Relaxed structures from a DFT study of interstitial O near the interface of amorphous SiO2 on amorphous InGaZnO4

They can include metastable forms and reference structures, such as a clean host or a free molecule. Learned potentials proposed many of the starting structures, and made any amorphous part.

A periodic cell (Ga20In20O151Si35Zn20, charge -1, net moment 1 μB), relaxed in r2SCAN:
246
Lattice="11 0 0 0 11 0 0 0 26.3236" pbc="T T T"
O 7.631 10.102 0.022
Si 9.308 10.096 0.141
O 6.795 2.034 0.379
O 9.814 0.545 0.521
Zn 0.46 5.791 0.54
O 1.472 7.547 0.455
Zn 8.906 2.158 0.613
O 4.691 3.785 0.6
Ga 6.358 0.29 0.679
O 2.156 2.526 0.716
O 9.588 6.247 0.76
O 2.191 10.518 0.771
In 5.498 5.902 0.991
O 6.313 7.996 1.325
O 9.843 9.028 1.268
Zn 3.074 3.852 1.932
In 8.438 7.444 1.964
Ga 0.712 8.595 1.962
O 7.293 5.562 2.129
In 1.949 0.967 2.194
O 9.133 3.23 2.189
O 1.083 4.768 2.188
O 6.274 10.926 2.459
Zn 5.206 9.209 2.602
O 4.29 5.38 2.694
Ga 10.758 3.618 2.89
O 2.378 8.171 2.899
O 10.724 7.36 3.095
O 0.774 10.226 3.122
O 6.037 2.819 3.227
O 3.715 10.649 3.216
O 0.545 2.037 3.358
O 3.213 2.394 3.386
Zn 7.897 2.505 3.438
Zn 3.66 6.965 3.709
Ga 5.557 4.493 3.771
O 8.084 8.502 3.771
Zn 0.837 5.952 3.88
Zn 7.558 10.328 3.865
In 5.064 1.109 3.962
Ga 2.365 9.672 4.003
O 8.64 0.876 4.243
O 6.885 5.659 4.286
O 5.106 8.186 4.28
O 10.394 4.523 4.536
In 10.724 0.6 4.649
In 9.926 8.166 4.83
O 2.427 6.117 4.97
Ga 2.61 2.184 5.147
Zn 6.814 7.45 5.054
O 6.246 10.847 5.266
O 1.796 0.55 5.367
O 4.721 4.456 5.435
In 8.457 4.922 5.457
O 7.346 3.14 5.63
O 2.677 9.016 5.686
O 10.488 9.86 5.776
O 4.289 1.799 5.893
Zn 5.018 9.347 5.933
O 8.645 6.941 5.987
O 0.226 7.045 6.13
O 10.16 1.843 6.329
O 1.909 3.517 6.276
Zn 10.916 3.634 6.325
Ga 3.174 4.957 6.297
In 7.971 1.222 6.351
Ga 1.954 7.515 6.49
Ga 5.686 3.492 6.721
O 6.225 7.964 6.98
In 2.022 10.487 7.204
O 9.511 4.754 7.35
O 3.066 6.376 7.456
Ga 10.021 6.655 7.519
Ga 4.535 0.958 7.65
O 6.164 1.819 7.613
O 4.279 10.135 7.572
O 8.154 10.544 7.582
O 6.612 4.91 7.671
Zn 10.038 9.855 7.664
O 4.04 3.877 7.916
Ga 7.533 8.841 7.931
O 2.777 1.242 8.228
O 1.631 8.627 8.174
Zn 10.402 1.666 8.341
O 9.239 8.155 8.348
Ga 2.428 3.017 8.447
Zn 5.66 6.59 8.365
O 8.528 2.218 8.475
O 0.358 10.995 8.456
Ga 7.989 4.019 8.609
O 0.598 3.251 8.766
O 0.373 6.179 8.798
Ga 6.873 1.434 9.393
In 2.299 6.966 9.395
O 4.37 7.62 9.502
Ga 10.785 4.68 9.643
O 6.842 9.047 9.641
O 5.072 0.698 9.694
In 4.768 9.606 9.721
Zn 4.865 4.092 9.832
O 6.649 3.275 9.925
O 8.951 4.898 9.95
Zn 0.955 9.649 9.947
O 3.154 3.037 10.257
O 6.269 6.066 10.442
O 3.473 5.562 10.585
O 2.862 10.112 10.744
O 10.334 10.315 10.841
O 7.699 0.68 10.872
In 3.167 1.12 10.947
In 8.389 9.601 10.895
O 1.389 8.013 11.088
Ga 7.924 5.842 11.222
O 0.532 4.976 11.321
Ga 4.771 6.728 11.318
O 9.775 2.52 11.415
Zn 2.361 4.267 11.522
O 8.962 7.298 11.669
Ga 10.579 0.893 11.793
In 7.74 2.669 11.789
O 1.28 1.586 11.942
O 4.752 8.486 12.056
In 0.138 6.914 12.336
O 5.715 2.514 12.353
Zn 10.569 3.845 12.603
O 7.619 4.645 12.597
In 2.687 8.943 12.714
O 7.573 9.464 12.819
O 3.606 1.111 13.043
O 4.561 5.715 13.085
O 9.927 0.065 13.387
O 2.179 6.87 13.387
Si 5.106 1.536 13.531
O 2.443 4.168 13.457
Ga 5.746 9.201 13.52
O 5.929 0.132 13.643
Zn 7.909 0.219 13.637
O 10.242 5.511 13.647
Zn 8.506 7.896 13.556
O 10.403 8.4 13.695
O 1.365 10.173 13.77
In 5.954 4.216 13.887
Si 3.103 5.624 13.891
In 1.891 2.02 13.961
O 8.208 2.104 13.99
O 10.851 2.696 14.136
Si 10.825 9.9 14.139
O 6.621 7.762 14.404
O 4.06 9.24 14.508
O 5.096 2.527 14.782
Si 9.452 2.557 14.953
Si 9.743 5.462 15.182
O 8.632 6.654 15.397
O 9.069 4.035 15.516
O 6.338 5.297 15.533
O 3.388 5.66 15.487
Si 6.978 6.731 15.617
O 10.342 10.05 15.7
O 2.107 2.03 15.942
Si 4.033 9.716 16.073
O 9.701 1.571 16.206
O 0.001 5.702 16.151
O 5.353 10.629 16.267
O 2.719 10.533 16.522
O 7.877 10.782 16.481
Si 9.48 0.033 16.649
Si 3.558 5.131 17.011
O 6.631 7.399 17.046
Si 2.448 1.033 17.13
O 4.369 3.758 17.054
O 4.209 8.48 17.087
Si 6.487 0.209 17.236
O 6.294 1.808 17.396
O 2.059 4.953 17.632
Si 0.552 5.538 17.648
Si 4.941 2.551 17.932
Si 5.237 7.513 17.87
O 3.765 1.441 18.007
O 4.415 6.131 17.966
O 1.233 1.007 18.201
O 9.907 10.814 18.184
O 0.575 7.036 18.274
O 10.551 4.606 18.528
O 6.431 10.55 18.714
Si 10.895 0.773 19.049
O 10.04 2.127 19.318
O 5.715 8.089 19.316
O 5.336 3.13 19.401
O 2.605 8.145 19.612
Si 1.154 7.428 19.718
Si 10.3 3.64 19.804
Si 5.873 9.611 19.897
O 3.093 4.053 20.392
O 4.361 9.983 20.371
O 0.275 0.086 20.454
O 0.158 8.452 20.475
O 1.325 6.077 20.577
O 0.627 3.569 20.709
Si 4.673 3.886 20.65
O 9.08 4.197 20.75
O 5.24 5.392 20.866
Si 3.33 8.855 20.888
Si 1.766 4.619 21.093
O 6.79 9.767 21.209
Si 0.594 9.772 21.325
O 2.166 9.621 21.709
O 4.039 7.68 21.763
O 4.908 3.03 21.998
Si 5.011 6.428 22.09
Si 8.779 4.035 22.34
O 6.487 6.967 22.422
O 7.47 3.133 22.576
O 6.097 0.855 22.724
O 1.942 4.741 22.682
O 10.801 9.857 22.704
Si 6.754 10.377 22.735
O 8.899 8.063 22.918
Si 6.051 2.438 22.969
O 10.119 3.446 23.014
O 8.513 5.462 23.164
O 8.314 10.609 23.154
O 4.378 5.585 23.344
Si 7.803 6.959 23.322
Si 9.445 9.504 23.469
O 6.007 9.396 23.748
Si 2.909 5.124 23.908
O 5.65 2.76 24.502
Si 10.593 3.441 24.575
O 2.335 6.445 24.659
O 0.76 2.345 24.776
O 2.947 3.78 24.826
O 7.487 7.073 24.911
O 9.791 9.475 25.036
O 3.025 0.995 25.061
O 10.971 4.917 25.138
O 2.903 9.143 25.073
O 9.173 3.176 25.348
Si 2.256 2.41 25.421
In 8.699 5.276 25.583
In 6.056 8.61 25.62
Si 2.727 7.632 25.707
Si 3.209 10.562 25.859
Si 5.927 3.275 26.017
O 6.764 4.676 25.957
O 4.263 7.266 26.186
O 4.827 10.448 26.295

A periodic cell (Ga20In20O151Si35Zn20, net moment 2 μB), relaxed in r2SCAN:
246
Lattice="11 0 0 0 11 0 0 0 26.3236" pbc="T T T"
O 4.813 10.378 0.014
O 7.631 10.037 0.073
Si 9.318 10.137 0.116
O 6.757 1.993 0.378
O 9.74 0.603 0.513
Zn 0.461 5.788 0.531
O 1.505 7.521 0.461
O 4.672 3.781 0.577
Ga 6.346 0.249 0.688
Zn 8.844 2.218 0.658
O 2.162 2.516 0.717
O 9.577 6.215 0.776
O 2.156 10.484 0.78
In 5.436 5.846 0.93
O 9.946 9.088 1.215
O 6.389 7.848 1.331
Zn 3.003 3.86 1.943
In 8.601 7.579 1.927
Ga 0.819 8.646 1.933
In 1.933 0.973 2.196
O 9.021 3.323 2.233
O 1.047 4.759 2.187
O 7.292 5.772 2.198
O 6.255 10.869 2.464
Zn 5.125 9.227 2.646
O 4.275 5.371 2.668
Ga 10.703 3.625 2.888
O 2.483 8.245 2.866
O 10.783 7.415 3.071
O 0.788 10.235 3.136
O 6.008 2.799 3.194
O 3.692 10.7 3.214
O 0.45 2.011 3.28
O 3.17 2.433 3.41
Zn 7.872 2.496 3.525
Zn 3.652 6.959 3.713
O 8.126 8.526 3.746
Ga 5.461 4.432 3.777
Zn 0.805 5.941 3.894
Zn 7.531 10.325 3.902
In 5.057 1.104 3.98
Ga 2.365 9.712 4.035
O 6.865 5.589 4.206
O 8.627 0.862 4.281
O 5.132 8.147 4.272
O 10.381 4.521 4.54
In 10.725 0.605 4.661
In 9.95 8.178 4.829
O 2.417 6.117 4.952
Zn 6.841 7.437 5.014
Ga 2.628 2.198 5.182
O 6.197 10.818 5.268
O 1.817 0.558 5.357
O 4.725 4.499 5.457
In 8.446 4.9 5.479
O 7.331 3.124 5.594
O 2.704 9.011 5.688
O 10.571 9.849 5.783
O 4.321 1.844 5.905
O 8.622 6.925 5.908
Zn 5.009 9.308 5.961
O 0.219 7.02 6.113
O 10.178 1.848 6.337
O 1.909 3.535 6.28
Ga 3.158 4.977 6.305
In 7.998 1.24 6.397
Zn 10.924 3.642 6.352
Ga 1.937 7.529 6.501
Ga 5.655 3.476 6.74
O 6.233 7.943 6.969
In 2.019 10.487 7.212
O 9.514 4.759 7.344
O 3.058 6.393 7.45
Ga 10.039 6.633 7.525
O 8.188 10.508 7.521
O 6.173 1.806 7.622
O 6.634 4.895 7.638
O 4.27 10.127 7.587
Ga 4.54 0.944 7.671
Zn 10.063 9.828 7.667
O 4.042 3.891 7.924
Ga 7.533 8.834 7.924
O 2.774 1.257 8.188
O 1.603 8.622 8.156
O 9.236 8.125 8.305
Zn 10.409 1.662 8.368
Zn 5.675 6.587 8.375
O 8.53 2.217 8.469
Ga 2.432 3.023 8.465
O 0.361 10.993 8.466
Ga 7.98 4.017 8.629
O 0.597 3.254 8.762
O 0.389 6.162 8.791
Ga 6.848 1.448 9.418
In 2.3 6.975 9.4
O 4.37 7.622 9.498
O 6.853 9.071 9.631
O 5.053 0.705 9.696
Ga 10.789 4.678 9.659
In 4.771 9.604 9.752
O 6.645 3.286 9.929
Zn 4.859 4.1 9.86
O 8.954 4.912 9.942
Zn 0.948 9.663 9.974
O 3.151 3.033 10.262
O 6.271 6.072 10.426
O 3.475 5.561 10.582
O 2.856 10.118 10.746
O 10.322 10.335 10.844
O 7.686 0.688 10.87
In 8.378 9.617 10.925
In 3.159 1.123 10.979
O 1.385 8.017 11.083
Ga 7.924 5.847 11.224
O 0.534 4.981 11.328
Ga 4.773 6.729 11.321
O 9.768 2.529 11.412
Zn 2.36 4.271 11.529
O 8.953 7.309 11.666
Ga 10.573 0.904 11.813
In 7.737 2.657 11.821
O 1.274 1.601 11.951
O 4.76 8.5 12.041
O 5.701 2.513 12.347
In 0.137 6.921 12.343
Zn 10.56 3.853 12.608
O 7.609 4.647 12.591
In 2.69 8.944 12.726
O 7.578 9.475 12.847
O 3.599 1.112 13.06
O 4.564 5.724 13.078
O 9.919 0.069 13.398
O 2.182 6.875 13.381
Si 5.104 1.539 13.536
O 2.447 4.175 13.459
Ga 5.747 9.202 13.527
O 5.926 0.136 13.646
O 10.229 5.519 13.643
Zn 8.506 7.893 13.565
Zn 7.905 0.21 13.726
O 10.402 8.405 13.693
O 1.362 10.18 13.758
In 5.952 4.224 13.896
Si 3.107 5.632 13.892
In 1.887 2.035 13.975
O 8.205 2.109 14.003
O 10.845 2.702 14.135
Si 10.826 9.904 14.14
O 6.612 7.749 14.392
O 4.06 9.232 14.504
O 5.102 2.534 14.783
Si 9.452 2.566 14.964
Si 9.741 5.471 15.184
O 8.631 6.665 15.397
O 9.069 4.045 15.522
O 6.344 5.296 15.542
O 3.399 5.665 15.483
Si 6.975 6.735 15.619
O 10.352 10.052 15.703
O 2.106 2.044 15.951
O 0.007 5.709 16.141
Si 4.03 9.712 16.072
O 9.707 1.574 16.21
O 5.358 10.615 16.26
O 7.879 10.788 16.448
O 2.719 10.54 16.505
Si 9.485 0.035 16.647
O 4.371 3.755 17.049
Si 3.563 5.129 17.008
O 6.625 7.414 17.039
Si 2.449 1.033 17.128
O 4.197 8.479 17.089
Si 6.492 0.203 17.225
O 6.296 1.801 17.385
O 2.063 4.954 17.623
Si 0.557 5.541 17.639
Si 4.945 2.545 17.924
Si 5.232 7.514 17.867
O 3.768 1.436 18.004
O 4.421 6.127 17.963
O 1.23 0.995 18.194
O 9.896 10.813 18.184
O 0.58 7.037 18.268
O 10.557 4.607 18.517
O 6.449 10.54 18.701
Si 10.892 0.77 19.042
O 10.041 2.127 19.306
O 5.712 8.086 19.315
O 5.345 3.124 19.393
O 2.611 8.14 19.607
Si 1.159 7.426 19.711
Si 10.307 3.638 19.789
Si 5.874 9.611 19.885
O 0.275 0.089 20.448
O 3.097 4.051 20.374
O 4.363 9.986 20.357
O 0.164 8.452 20.469
Si 4.676 3.885 20.634
O 1.327 6.075 20.573
O 0.63 3.564 20.702
O 9.091 4.194 20.742
O 5.241 5.392 20.855
Si 3.334 8.857 20.877
Si 1.77 4.615 21.076
O 6.781 9.766 21.207
Si 0.603 9.774 21.311
O 2.173 9.624 21.701
O 4.041 7.684 21.764
O 4.909 3.037 21.989
Si 5.012 6.428 22.075
Si 8.789 4.025 22.326
O 6.489 6.971 22.408
O 7.477 3.128 22.564
O 6.084 0.857 22.732
O 1.953 4.73 22.668
O 10.811 9.86 22.693
Si 6.752 10.384 22.726
O 8.9 8.072 22.918
Si 6.055 2.443 22.952
O 10.116 3.432 23.024
O 8.524 5.458 23.148
O 8.315 10.627 23.127
O 4.391 5.582 23.34
Si 7.811 6.955 23.292
Si 9.445 9.524 23.44
O 6.029 9.405 23.764
Si 2.924 5.098 23.89
O 5.668 2.788 24.488
Si 10.591 3.428 24.582
O 2.353 6.408 24.67
O 0.758 2.333 24.791
O 2.956 3.752 24.808
O 7.489 7.042 24.89
O 9.783 9.522 25.012
O 3.035 0.97 25.092
O 10.967 4.912 25.137
O 2.889 9.126 25.065
Si 2.261 2.393 25.42
O 9.17 3.182 25.367
In 8.706 5.286 25.549
In 6.082 8.569 25.608
Si 2.736 7.613 25.688
Si 3.195 10.529 25.875
Si 5.923 3.253 26.015
O 6.799 4.638 26.047
O 4.287 7.279 26.169

A periodic cell (Ga20In20O151Si35Zn20, charge -2), relaxed in r2SCAN:
246
Lattice="11 0 0 0 11 0 0 0 26.3236" pbc="T T T"
O 7.673 10.171 0.021
Si 9.342 10.146 0.177
O 6.833 2.06 0.311
O 1.488 7.601 0.439
Zn 0.479 5.834 0.503
O 9.864 0.587 0.589
Zn 8.919 2.163 0.643
O 4.673 3.653 0.566
Ga 6.378 0.329 0.682
O 2.112 2.556 0.752
In 5.344 5.772 0.752
O 9.677 6.374 0.818
O 2.205 10.537 0.803
O 9.846 9.075 1.309
O 6.247 8.22 1.371
O 7.201 5.672 1.551
In 8.286 7.502 1.902
Zn 3.052 3.859 1.961
Ga 0.731 8.621 1.95
In 1.925 0.997 2.203
O 9.117 3.319 2.2
O 1.11 4.795 2.212
O 6.304 0.043 2.475
O 4.31 5.387 2.63
Zn 5.152 9.294 2.597
O 2.474 8.23 2.831
Ga 10.763 3.667 2.891
O 10.851 7.424 3.15
O 0.808 10.256 3.149
O 6.074 2.895 3.222
O 3.755 10.696 3.254
O 0.526 2.073 3.361
O 3.215 2.41 3.4
Zn 7.923 2.533 3.464
Zn 3.708 6.985 3.641
Ga 5.649 4.604 3.708
O 8.103 8.517 3.767
Zn 7.569 10.345 3.833
In 5.099 1.186 3.95
Zn 0.888 5.971 3.874
Ga 2.406 9.677 3.979
O 8.664 0.893 4.236
O 7.01 5.697 4.233
O 5.116 8.222 4.296
O 10.419 4.563 4.552
In 10.745 0.618 4.655
In 9.945 8.182 4.821
O 2.481 6.17 4.957
Zn 6.823 7.455 5.022
Ga 2.637 2.22 5.162
O 6.282 10.898 5.266
O 1.801 0.612 5.406
O 4.783 4.519 5.394
In 8.476 4.961 5.479
O 7.388 3.149 5.638
O 2.659 9.061 5.681
O 10.432 9.896 5.789
O 4.33 1.862 5.903
Zn 5.062 9.387 5.912
O 8.681 6.987 6.035
O 0.261 7.079 6.151
In 7.987 1.213 6.337
O 10.181 1.871 6.328
O 1.948 3.568 6.284
Zn 10.941 3.662 6.303
Ga 3.233 4.997 6.264
Ga 1.995 7.535 6.469
Ga 5.714 3.499 6.673
O 6.241 7.979 6.966
In 2.045 10.514 7.207
O 9.541 4.773 7.369
O 3.126 6.41 7.443
Ga 10.043 6.694 7.523
O 4.301 10.157 7.55
O 6.199 1.835 7.613
O 8.129 10.573 7.648
Ga 4.573 0.979 7.651
O 6.629 4.916 7.667
Zn 10.033 9.899 7.68
O 4.082 3.916 7.906
Ga 7.551 8.831 7.932
O 2.817 1.27 8.241
O 1.674 8.652 8.186
Zn 10.445 1.699 8.324
Zn 5.604 6.584 8.281
Ga 2.472 3.056 8.435
O 9.265 8.191 8.39
O 0.384 0.018 8.457
O 8.569 2.22 8.48
Ga 8.007 4.016 8.598
O 0.643 3.273 8.775
O 0.386 6.207 8.812
Ga 6.936 1.403 9.37
In 2.312 6.981 9.386
O 4.397 7.613 9.495
Ga 10.793 4.694 9.628
O 6.849 9.003 9.646
O 5.117 0.684 9.683
In 4.788 9.601 9.694
Zn 4.925 4.113 9.82
O 6.688 3.247 9.921
Zn 0.981 9.647 9.933
O 8.959 4.893 9.953
O 3.21 3.054 10.254
O 6.238 5.985 10.467
O 3.439 5.587 10.589
O 2.89 10.111 10.731
O 10.352 10.289 10.826
O 7.733 0.649 10.878
In 3.194 1.123 10.912
In 8.416 9.549 10.871
O 1.398 8.018 11.101
Ga 7.914 5.815 11.222
O 0.532 4.967 11.319
Ga 4.763 6.715 11.315
O 9.79 2.507 11.409
Zn 2.365 4.258 11.507
O 8.957 7.271 11.666
Ga 10.587 0.874 11.763
In 7.753 2.656 11.772
O 1.293 1.563 11.915
O 4.745 8.46 12.064
O 5.728 2.484 12.345
In 0.148 6.895 12.333
Zn 10.584 3.828 12.601
O 7.63 4.622 12.607
In 2.687 8.935 12.708
O 7.569 9.428 12.793
O 3.613 1.087 13.021
O 4.547 5.682 13.09
O 9.934 0.047 13.362
O 2.426 4.141 13.446
O 2.173 6.85 13.392
Zn 7.911 0.198 13.549
Si 5.111 1.506 13.52
Ga 5.746 9.178 13.516
O 5.932 0.101 13.639
Zn 8.506 7.873 13.552
O 10.254 5.492 13.654
O 10.401 8.384 13.685
O 1.364 10.161 13.779
In 1.891 1.981 13.941
In 5.947 4.186 13.871
Si 3.087 5.595 13.889
O 8.207 2.067 13.966
O 10.851 2.666 14.13
Si 10.819 9.886 14.129
O 6.621 7.744 14.404
O 4.057 9.229 14.507
O 5.098 2.495 14.772
Si 9.444 2.52 14.934
Si 9.731 5.425 15.18
O 8.623 6.621 15.392
O 9.044 3.998 15.488
O 6.324 5.27 15.517
O 3.35 5.624 15.489
Si 6.967 6.7 15.61
O 10.317 10.03 15.686
O 2.111 1.987 15.924
Si 4.025 9.687 16.078
O 9.683 1.544 16.196
O 10.968 5.637 16.178
O 5.343 10.598 16.29
O 2.712 10.5 16.539
O 7.862 10.754 16.519
Si 9.465 0.009 16.651
O 4.347 3.717 17.03
Si 3.524 5.084 17.009
O 6.612 7.355 17.04
Si 2.44 1.007 17.13
O 4.191 8.432 17.07
Si 6.472 0.175 17.269
O 6.275 1.775 17.431
O 2.03 4.891 17.64
Si 0.523 5.484 17.676
Si 4.921 2.534 17.944
Si 5.212 7.463 17.86
O 3.746 1.422 18.019
O 4.387 6.084 17.958
O 1.219 0.995 18.193
O 9.914 10.786 18.179
O 0.572 6.997 18.265
O 10.519 4.579 18.58
O 6.413 10.504 18.741
Si 10.89 0.749 19.054
O 10.027 2.094 19.327
O 5.689 8.032 19.302
O 5.302 3.164 19.391
O 2.595 8.085 19.628
Si 1.129 7.397 19.716
Si 10.274 3.596 19.858
Si 5.864 9.539 19.911
O 3.094 4.13 20.419
O 0.133 8.444 20.437
O 4.356 9.921 20.39
O 0.28 0.065 20.456
O 1.242 6.052 20.589
O 0.631 3.519 20.722
Si 4.671 3.911 20.667
O 9.059 4.106 20.82
O 5.301 5.386 20.924
Si 3.316 8.8 20.907
Si 1.731 4.612 21.115
O 6.802 9.619 21.212
Si 0.574 9.739 21.322
O 2.143 9.572 21.709
O 4.022 7.633 21.785
O 4.882 2.999 21.975
Si 5.004 6.396 22.166
Si 8.731 4.02 22.427
O 6.117 0.797 22.483
O 6.424 6.979 22.611
O 7.428 3.094 22.67
O 1.865 4.732 22.701
O 10.772 9.798 22.691
Si 6.756 10.329 22.7
Si 6.01 2.336 22.919
O 10.068 3.459 23.13
O 8.466 5.462 23.138
O 8.856 8.037 23.061
O 8.305 10.585 23.143
O 4.305 5.517 23.345
Si 7.784 6.899 23.469
Si 9.433 9.489 23.512
O 5.971 9.467 23.785
Si 2.818 5.14 23.928
O 5.5 2.405 24.456
O 2.335 6.543 24.592
Si 10.613 3.574 24.667
O 0.687 2.356 24.836
O 2.904 3.809 24.861
O 2.961 1.035 25.084
O 0.253 4.948 25.146
O 7.455 7.062 25.056
O 2.913 9.209 25.07
O 9.841 9.565 25.063
Si 2.187 2.444 25.452
O 9.239 3.393 25.549
O 6.522 4.559 25.472
In 6.06 8.661 25.649
Si 2.716 7.693 25.672
Si 5.833 3.153 25.864
Si 3.208 10.619 25.876
In 8.367 5.22 26.147
O 4.252 7.298 26.143
O 4.824 10.532 26.304

A periodic cell (Ga20In20O151Si35Zn20, charge +2), relaxed in r2SCAN:
246
Lattice="11 0 0 0 11 0 0 0 26.3236" pbc="T T T"
O 6.82 4.473 0.069
Si 9.324 10.024 0.122
O 7.656 10.03 0.159
O 4.637 10.223 0.222
O 6.657 1.839 0.422
Zn 0.482 5.692 0.402
O 9.859 0.512 0.578
Zn 8.703 2.103 0.581
O 1.903 2.295 0.591
O 4.545 3.665 0.646
O 1.619 7.349 0.558
Ga 6.221 0.095 0.741
O 1.907 10.228 0.708
O 9.613 5.986 0.842
In 5.466 5.782 1.089
O 6.728 7.453 1.125
O 10.014 8.974 1.154
In 0.779 0.75 1.545
Zn 2.774 3.621 1.758
In 8.705 7.431 1.915
Ga 0.982 8.605 1.89
O 9.034 3.184 2.138
O 1.031 4.672 2.075
O 6.125 10.718 2.517
Zn 4.552 9.463 2.629
O 4.173 5.505 2.663
Ga 10.668 3.615 2.824
O 2.737 8.547 2.832
O 10.989 7.413 3.079
O 0.626 10.205 3.1
O 0.442 1.982 3.178
O 5.916 2.796 3.218
O 7.97 5.514 3.298
O 3.571 0.05 3.359
Zn 7.795 2.679 3.499
O 3.182 3.097 3.628
O 6.664 5.856 3.557
O 8.208 8.571 3.609
Ga 4.769 4.121 3.739
Zn 0.913 5.842 3.78
Zn 3.658 7.071 3.763
Zn 7.578 10.336 3.809
In 5.189 1.054 4.087
Ga 2.229 10.052 4.071
O 8.555 0.974 4.207
O 5.142 8.273 4.305
O 10.506 4.483 4.502
In 10.636 0.702 4.664
In 9.969 8.188 4.754
Zn 6.808 7.534 4.883
O 2.405 6.187 4.956
Ga 2.614 2.237 5.148
O 1.71 0.647 5.37
In 8.582 4.929 5.416
O 6.362 10.833 5.351
O 7.361 3.267 5.545
O 4.832 4.711 5.483
O 2.522 9.111 5.636
O 8.447 6.934 5.662
O 10.31 9.939 5.718
O 4.296 1.855 5.874
Zn 5.072 9.362 5.988
O 0.133 7.09 6.151
In 7.967 1.279 6.345
O 10.13 1.947 6.319
Ga 3.201 5.044 6.327
O 1.964 3.57 6.357
Zn 10.99 3.705 6.409
Ga 1.883 7.582 6.455
Ga 5.744 3.642 6.744
O 6.3 8.022 6.958
In 2.076 10.539 7.244
O 9.562 4.87 7.32
O 2.995 6.472 7.431
O 4.285 10.19 7.538
O 6.208 1.936 7.559
Zn 10.055 9.915 7.634
Ga 4.598 1.019 7.665
O 6.697 4.997 7.697
Ga 10.132 6.677 7.657
O 8.157 10.682 7.716
O 4.098 3.974 7.91
Ga 7.548 8.951 7.937
O 2.83 1.304 8.223
O 9.242 8.188 8.22
O 1.59 8.676 8.179
Zn 10.417 1.712 8.346
O 0.375 0.057 8.421
Ga 2.471 3.086 8.42
Zn 5.799 6.673 8.431
O 8.571 2.3 8.473
O 0.62 3.294 8.748
Ga 8.013 4.081 8.663
O 0.434 6.197 8.893
Ga 6.964 1.452 9.363
In 2.363 7.033 9.401
O 4.428 7.664 9.471
O 5.165 0.724 9.619
Ga 10.837 4.673 9.721
O 6.893 9.043 9.666
Zn 4.914 4.139 9.844
In 4.825 9.64 9.771
O 6.69 3.293 9.935
Zn 0.976 9.667 9.949
O 9.003 4.978 9.95
O 3.199 3.083 10.232
O 6.305 6.094 10.453
O 3.513 5.611 10.58
O 2.901 10.153 10.697
O 10.358 10.361 10.781
O 7.754 0.706 10.881
In 3.158 1.162 10.91
In 8.432 9.594 10.949
O 1.437 8.057 11.106
Ga 7.962 5.888 11.25
O 9.815 2.576 11.392
O 0.588 4.981 11.372
Ga 4.808 6.747 11.351
Zn 2.433 4.301 11.535
O 8.983 7.359 11.671
Ga 10.6 0.929 11.764
In 7.782 2.693 11.812
O 1.299 1.624 11.914
O 4.788 8.524 12.044
O 5.752 2.529 12.367
In 0.207 6.925 12.367
Zn 10.62 3.856 12.648
O 7.642 4.67 12.596
In 2.723 8.972 12.744
O 7.609 9.482 12.874
O 3.634 1.105 12.996
O 4.593 5.727 13.084
O 9.931 0.073 13.326
O 2.221 6.881 13.401
Si 5.12 1.528 13.516
O 2.478 4.172 13.459
O 10.242 5.531 13.635
Zn 8.553 7.902 13.605
Ga 5.77 9.194 13.556
O 5.952 0.136 13.66
Zn 7.93 0.231 13.688
O 10.449 8.426 13.666
O 1.382 10.239 13.735
In 1.914 2.001 13.948
In 5.989 4.249 13.897
Si 3.137 5.625 13.912
O 8.226 2.111 13.992
O 10.868 2.671 14.143
Si 10.845 9.933 14.109
O 6.652 7.733 14.389
O 4.088 9.22 14.515
O 5.095 2.551 14.748
Si 9.469 2.555 14.976
Si 9.774 5.467 15.186
O 8.669 6.67 15.404
O 9.089 4.042 15.505
O 3.453 5.634 15.494
O 6.39 5.289 15.554
Si 7.011 6.733 15.639
O 10.335 10.066 15.65
O 2.197 2.02 15.914
O 0.057 5.677 16.12
Si 4.051 9.681 16.097
O 9.693 1.556 16.215
O 5.377 10.584 16.288
O 2.73 10.506 16.494
O 7.883 10.751 16.503
Si 9.486 0.009 16.652
Si 3.603 5.098 17.027
O 6.646 7.415 17.049
Si 2.48 1.003 17.111
O 4.418 3.724 17.075
O 4.209 8.443 17.106
Si 6.498 0.167 17.279
O 6.308 1.77 17.414
O 2.098 4.926 17.622
Si 0.581 5.485 17.629
Si 5.254 7.49 17.893
O 3.782 1.397 18.005
Si 4.96 2.508 17.966
O 4.462 6.094 17.979
O 1.236 0.997 18.134
O 9.952 10.731 18.16
O 0.549 6.966 18.285
O 10.582 4.508 18.455
O 6.423 10.522 18.764
Si 10.932 0.707 19.015
O 10.047 2.036 19.271
O 5.723 8.059 19.344
O 5.321 3.048 19.455
O 2.572 8.055 19.63
Si 10.305 3.551 19.731
Si 1.108 7.362 19.734
Si 5.827 9.582 19.935
O 0.363 0.035 20.407
O 3.081 4.048 20.402
O 4.295 9.918 20.361
O 0.118 8.406 20.473
O 9.042 4.079 20.63
O 1.255 6.024 20.62
O 0.607 3.503 20.68
Si 4.648 3.822 20.685
O 5.272 5.307 20.907
Si 3.295 8.77 20.898
Si 1.726 4.563 21.09
Si 0.59 9.722 21.304
O 6.665 9.745 21.305
O 4.019 7.601 21.779
O 2.138 9.514 21.751
O 4.822 2.968 22.055
Si 4.996 6.356 22.104
Si 8.73 3.926 22.206
O 7.399 3.069 22.499
O 6.448 6.947 22.47
O 1.9 4.646 22.692
O 10.753 9.875 22.657
Si 6.682 10.353 22.824
O 6 0.819 22.904
O 10.027 3.287 22.925
O 8.875 8.041 22.895
Si 6.002 2.419 23.008
O 8.545 5.381 22.966
O 8.259 10.601 23.15
Si 7.854 6.842 23.214
O 4.354 5.491 23.356
Si 9.401 9.501 23.402
Si 2.917 4.928 23.895
O 6.016 9.383 23.922
Si 10.493 3.282 24.472
O 0.66 2.164 24.643
O 5.704 2.869 24.55
O 2.93 3.519 24.743
O 2.368 6.153 24.826
O 7.587 6.829 24.827
O 9.751 9.515 24.983
O 2.918 0.746 25.086
O 10.866 4.752 25.074
O 2.885 8.919 25.075
Si 2.152 2.195 25.294
O 9.079 3.017 25.286
In 8.661 5.137 25.595
In 6.216 8.338 25.625
Si 2.815 7.421 25.74
Si 3.088 10.325 25.896
Si 5.846 3.166 26.132
O 4.373 7.16 26.202
